Relaxed structures: I4/mmm K2HgO2(110) on I41/amd TiO2(101)

2 cells of K2HgO2(110) on 4 of TiO2(101), with [1-1-1] along [13-1]; the film is strained by +3.2% and −1.5% in the plane and −0.6% along its normal. The learned potential PET-MAD placed the film on the substrate, for up to three pairs of terminations. DFT then relaxed up to 6 Å on each side of the interface, with the rest of the substrate held and the rest of the film rigid, and the same atoms of each slab alone.

The interface (14 Hg, 28 K, 124 O and 48 Ti atoms), relaxed in r2SCAN+rVV10:
214
Lattice="-5.678 5.1208 0 -9.4633 -5.1208 0 0 0 51.84" pbc="T T F"
O -9.468 -4.171 6.715
O -11.36 0.949 6.715
O -7.575 0.949 6.715
O -3.79 0.949 6.715
O -11.358 -2.058 7.348
O -7.573 -2.058 7.348
O -9.466 3.062 7.348
O -5.68 3.062 7.348
Ti -9.467 -2.56 7.57
Ti -5.682 -2.56 7.57
Ti -7.574 2.561 7.57
Ti -3.789 2.561 7.57
O -13.252 -0.605 8.12
O -9.466 -0.605 8.12
O -5.681 -0.605 8.12
O -1.896 -0.605 8.12
Ti -11.365 -0.228 8.138
Ti -7.579 -0.228 8.138
Ti -3.794 -0.228 8.138
Ti -5.687 4.893 8.138
O -9.465 -3.495 9.079
O -11.358 1.625 9.079
O -7.572 1.625 9.079
O -3.787 1.625 9.079
O -11.357 -0.619 10.177
O -7.572 -0.619 10.177
O -3.787 -0.619 10.177
O -5.679 4.502 10.177
Ti -9.459 -3.983 10.974
Ti -11.352 1.137 10.974
Ti -7.566 1.138 10.974
Ti -3.781 1.138 10.974
O -7.571 -3.581 11.1
O -9.463 1.54 11.1
O -5.678 1.54 11.1
O -1.893 1.54 11.1
O -9.463 -2.102 11.655
O -5.678 -2.102 11.655
O -7.571 3.019 11.655
O -3.785 3.019 11.655
Ti -11.356 -1.735 11.801
Ti -7.571 -1.735 11.801
Ti -3.785 -1.735 11.801
Ti -5.678 3.386 11.801
O -9.463 -5.012 12.534
O -11.356 0.108 12.534
O -7.571 0.108 12.534
O -3.785 0.108 12.534
O -11.356 -2.068 13.706
O -7.571 -2.068 13.706
O -9.463 3.053 13.706
O -5.678 3.053 13.706
Ti -11.356 -0.224 14.439
Ti -7.571 -0.224 14.439
Ti -3.785 -0.224 14.439
Ti -5.678 4.897 14.439
O -13.249 0.143 14.585
O -9.463 0.143 14.585
O -5.678 0.143 14.585
O -1.893 0.143 14.585
O -9.463 -3.501 15.172
O -11.356 1.62 15.172
O -7.571 1.62 15.172
O -3.785 1.62 15.172
Ti -11.356 -3.134 15.318
Ti -7.571 -3.134 15.318
Ti -9.463 1.987 15.318
Ti -5.678 1.987 15.318
O -11.356 -1.291 16.052
O -7.571 -1.291 16.052
O -3.785 -1.291 16.052
O -5.678 3.83 16.052
O -7.571 -3.467 17.223
O -9.463 1.654 17.223
O -5.678 1.654 17.223
O -1.893 1.654 17.223
Ti -11.356 -1.623 17.956
Ti -7.571 -1.623 17.956
Ti -3.785 -1.623 17.956
Ti -5.678 3.498 17.956
O -13.249 -1.256 18.102
O -9.463 -1.256 18.102
O -5.678 -1.256 18.102
O -7.571 3.865 18.102
O -9.463 -4.9 18.69
O -11.356 0.221 18.69
O -7.571 0.22 18.69
O -3.785 0.22 18.69
Ti -13.249 0.588 18.836
Ti -9.463 0.588 18.836
Ti -5.678 0.588 18.836
Ti -1.893 0.588 18.836
O -11.356 -2.69 19.569
O -7.571 -2.69 19.569
O -9.463 2.431 19.569
O -5.678 2.431 19.569
O -13.249 0.255 20.74
O -9.463 0.255 20.74
O -5.678 0.255 20.74
O -1.893 0.255 20.74
Ti -11.356 -3.022 21.474
Ti -7.571 -3.022 21.474
Ti -9.463 2.099 21.474
Ti -5.678 2.099 21.474
O -9.46 -2.664 21.63
O -5.678 -2.652 21.586
O -7.568 2.448 21.623
O -3.782 2.462 21.598
O -11.353 -1.183 22.217
O -7.57 -1.181 22.177
O -3.786 -1.183 22.204
O -5.679 3.936 22.16
Ti -13.238 -0.793 22.256
Ti -5.672 -0.802 22.262
Ti -9.457 -0.794 22.396
Ti -1.886 -0.82 22.393
O -13.218 1.009 23.094
O -9.466 1.015 23.101
O -5.665 1.004 23.096
O -1.891 1.005 23.093
O -13.335 -1.197 24.134
O -5.731 -1.22 24.157
O -9.421 -1.182 24.302
O -7.547 3.914 24.277
Ti -1.862 0.598 25.017
Ti -5.703 0.685 25.038
Ti -9.447 0.583 25.077
Ti -13.249 0.65 25.059
O -11.348 1.028 25.142
O -9.43 -4.056 25.16
O -3.783 0.973 25.16
O -7.58 1.097 25.183
Ti -3.765 2.939 25.588
Ti -5.676 -2.146 25.654
O -11.398 -2.609 25.752
O -7.522 -2.694 26.049
O -5.622 2.435 25.98
O -9.527 2.51 26.016
Ti -9.472 -2.241 26.071
Ti -7.588 2.908 26.116
O -13.228 -0.581 26.5
O -5.677 -0.505 26.512
O -1.816 -0.425 26.61
O -9.423 -0.428 26.659
O -9.793 -2.866 27.825
O -7.576 2.439 27.961
K -3.586 -0.012 28.392
K -5.43 4.514 28.431
Hg -11.109 -1.513 28.581
Hg -6.763 0.697 28.592
K -10.045 1.577 28.65
K -7.518 -2.778 28.926
O -12.206 -0.058 29.23
O -5.874 -0.879 29.307
O -3.241 0.388 31.344
O -9.72 1.309 31.448
Hg -4.224 2.114 31.378
O -5.206 3.836 31.443
Hg -8.914 -0.501 31.493
K -7.704 3.017 31.459
K -10.185 -3.957 31.551
O -8.124 -2.313 31.572
K -5.398 -1.435 31.645
K -12.437 0.424 31.644
O -10.452 -3.579 34.231
K -7.83 -2.68 34.231
Hg -11.298 -1.771 34.231
O -5.72 -1.019 34.231
K -3.098 -0.12 34.231
O -12.145 0.036 34.228
Hg -6.567 0.789 34.231
K -10.041 1.698 34.23
O -7.414 2.597 34.228
K -5.309 4.258 34.23
K -10.195 -3.961 36.941
O -8.086 -2.299 36.941
K -5.464 -1.4 36.941
Hg -8.932 -0.491 36.941
O -3.354 0.261 36.941
K -12.407 0.418 36.94
O -9.78 1.317 36.938
Hg -4.201 2.069 36.941
K -7.675 2.978 36.94
O -5.048 3.877 36.938
O -12.145 0.036 39.648
K -10.041 1.698 39.65
O -7.414 2.597 39.648
K -5.309 4.258 39.65
O -10.452 -3.579 39.651
K -7.83 -2.68 39.651
Hg -11.298 -1.771 39.651
O -5.72 -1.019 39.651
K -3.098 -0.12 39.651
Hg -6.567 0.789 39.651
K -12.419 0.42 42.347
K -7.687 2.98 42.347
K -10.184 -3.962 42.352
O -8.046 -2.267 42.389
K -5.452 -1.402 42.352
Hg -8.932 -0.491 42.387
O -3.314 0.294 42.389
O -9.824 1.283 42.388
Hg -4.201 2.07 42.387
O -5.093 3.843 42.388
O -10.406 -3.543 45.049
O -5.674 -0.983 45.049
O -12.193 -0.008 45.043
O -7.462 2.553 45.043
K -7.791 -2.723 45.088
Hg -11.294 -1.773 45.051
K -3.06 -0.162 45.088
Hg -6.563 0.787 45.051
K -10.076 1.731 45.086
K -5.345 4.291 45.086

The strained slab of I4/mmm K2HgO2(110) alone (14 Hg, 28 K and 28 O atoms), relaxed in r2SCAN+rVV10:
70
Lattice="-5.678 5.1208 0 -9.4633 -5.1208 0 0 0 30.24" pbc="T T F"
O -10.407 -3.539 7.045
K -7.787 -2.728 6.996
Hg -11.298 -1.773 7.047
O -5.676 -0.978 7.044
K -3.056 -0.167 6.995
O -12.19 -0.007 7.045
Hg -6.568 0.788 7.046
K -10.079 1.744 6.993
O -7.46 2.554 7.044
K -5.347 4.303 6.993
K -10.185 -3.958 9.718
O -8.05 -2.259 9.682
K -5.453 -1.398 9.718
Hg -8.935 -0.488 9.68
O -3.318 0.301 9.682
K -12.417 0.42 9.717
O -9.821 1.283 9.681
Hg -4.204 2.072 9.681
K -7.686 2.98 9.717
O -5.089 3.843 9.681
O -10.453 -3.575 12.411
K -7.831 -2.676 12.412
Hg -11.299 -1.767 12.412
O -5.721 -1.014 12.411
K -3.099 -0.115 12.412
O -12.147 0.041 12.409
Hg -6.568 0.794 12.412
K -10.042 1.702 12.41
O -7.415 2.601 12.409
K -5.31 4.263 12.41
K -10.197 -3.956 15.122
O -8.087 -2.295 15.121
K -5.465 -1.396 15.122
Hg -8.934 -0.487 15.122
O -3.355 0.266 15.121
K -12.408 0.422 15.12
O -9.781 1.321 15.119
Hg -4.202 2.074 15.122
K -7.676 2.983 15.12
O -5.049 3.882 15.119
O -10.453 -3.575 17.831
K -7.831 -2.676 17.832
Hg -11.299 -1.767 17.832
O -5.721 -1.014 17.831
K -3.099 -0.115 17.832
O -12.147 0.041 17.828
Hg -6.568 0.794 17.832
K -10.042 1.702 17.83
O -7.415 2.601 17.828
K -5.31 4.263 17.83
K -10.185 -3.958 20.532
K -5.453 -1.397 20.532
K -12.42 0.424 20.527
K -7.688 2.985 20.527
O -8.047 -2.262 20.569
Hg -8.933 -0.486 20.567
O -3.316 0.298 20.569
O -9.825 1.288 20.568
Hg -4.202 2.074 20.567
O -5.094 3.848 20.568
O -10.407 -3.539 23.229
Hg -11.296 -1.769 23.232
O -5.675 -0.978 23.229
O -12.194 -0.003 23.224
Hg -6.564 0.792 23.232
O -7.463 2.557 23.224
K -7.793 -2.718 23.268
K -3.061 -0.158 23.268
K -10.077 1.735 23.266
K -5.346 4.296 23.266
